Relaxed structures: WSTe on InSe

In the stack, the two sheets are strained by up to about 3% to share a cell.

The stack (In6S4Se6Te4W4), relaxed in r2SCAN+rVV10:
24
Lattice="6.8251 0 0 -3.4125 5.9107 0 0 0 26.438" pbc="T T F"
Se 2.275 0 6.966
Se -1.136 1.97 6.964
Se 2.275 3.941 6.965
In 0 0 8.278
In 3.414 1.971 8.276
In 0 3.94 8.278
In 6.824 0 11.059
In 3.414 1.971 11.051
In 0 3.939 11.058
Se 2.279 0.007 12.371
Se 5.683 1.971 12.38
Se 2.277 3.933 12.378
Te 0.316 2.14 16.088
Te 3.719 2.139 16.084
Te -1.4 5.087 16.098
Te 2.013 5.103 16.092
W 0.31 0.171 17.964
W 3.719 0.171 17.962
W -1.397 3.12 17.962
W 2.017 3.128 17.96
S 0.313 2.142 19.416
S 3.722 2.141 19.415
S -1.396 5.093 19.416
S 2.016 5.097 19.416
